Relaxed crystal structures

Nb2O3N (Imm2), relaxed in r2SCAN:
{"group": "Imm2", "cell": {"a": 3.827, "b": 4.115, "c": 9.659}, "sites": [["Nb", "2a", 0, 0, 0], ["Nb", "2b", 0, 0.5, 0.2132], ["O", "2a", 0, 0, 0.2089], ["O", "2a", 0, 0, 0.7702], ["N", "2b", 0, 0.5, 0.0103], ["O", "2b", 0, 0.5, 0.4496]]}

NbNCl (Pmmn), relaxed in r2SCAN:
{"group": "Pmmn", "origin": 1, "cell": {"a": 4.266, "b": 3.363, "c": 7.755}, "sites": [["Nb", "2b", 0, 0.5, 0.075], ["N", "2a", 0, 0, 0.9241], ["Cl", "2a", 0, 0, 0.3234]]}

NbNF (I41md), relaxed in r2SCAN:
{"group": "I4_1md", "cell": {"a": 4.099, "c": 10.415}, "sites": [["Nb", "4a", 0, 0, 0], ["N", "4a", 0, 0, 0.1771], ["F", "4a", 0, 0, 0.7409]]}

Nb2ON2F (I4/mmm), relaxed in r2SCAN:
{"group": "I4/mmm", "cell": {"a": 4.215, "c": 8.019}, "sites": [["Nb", "4e", 0, 0, 0.2352], ["N", "4d", 0, 0.5, 0.25], ["O", "2a", 0, 0, 0], ["F", "2b", 0, 0, 0.5]]}

Nb2ON2F (Cmmm), relaxed in r2SCAN:
{"group": "Cmmm", "cell": {"a": 5.956, "b": 8.023, "c": 2.984}, "sites": [["Nb", "4i", 0, 0.235, 0], ["N", "4f", 0.25, 0.25, 0.5], ["O", "2a", 0, 0, 0], ["F", "2b", 0.5, 0, 0]]}

Nb2ON2F (Cmmm), relaxed in PBEsol:
{"group": "Cmmm", "cell": {"a": 5.933, "b": 7.998, "c": 2.971}, "sites": [["Nb", "4i", 0, 0.2355, 0], ["N", "4f", 0.25, 0.25, 0.5], ["O", "2a", 0, 0, 0], ["F", "2b", 0.5, 0, 0]]}

Nb2ON2F (C2/m), relaxed in r2SCAN:
{"group": "C2/m", "cell": {"a": 12.405, "b": 4.104, "c": 6.667, "beta": 106.14}, "sites": [["Nb", "4i", 0.2289, 0, 0.3356], ["Nb", "4i", 0.1031, 0, 0.7034], ["F", "4i", 0.1283, 0, 0.0215], ["N", "4i", 0.2676, 0, 0.6662], ["O", "4i", 0.061, 0, 0.3817], ["N", "4i", 0.372, 0, 0.2616]]}

Nb2ON2F (Fmmm), relaxed in r2SCAN:
{"group": "Fmmm", "cell": {"a": 12.743, "b": 12.497, "c": 4.104}, "sites": [["Nb", "16o", 0.1491, 0.1669, 0], ["N", "16o", 0.3263, 0.1709, 0], ["O", "8h", 0, 0.1516, 0], ["F", "8g", 0.1662, 0, 0]]}

Nb2ON2F (P-1), relaxed in r2SCAN:
{"group": "P-1", "cell": {"a": 5.117, "b": 5.085, "c": 5.223, "alpha": 90.77, "beta": 101.38, "gamma": 84.91}, "sites": [["Nb", "2i", 0.3191, 0.0506, 0.216], ["Nb", "2i", 0.3078, 0.4775, 0.6958], ["O", "2i", 0.0676, 0.325, 0.3475], ["F", "2i", 0.0547, 0.1753, 0.8541], ["N", "2i", 0.4196, 0.7638, 0.4927], ["N", "2i", 0.4409, 0.7478, 0.9869]]}
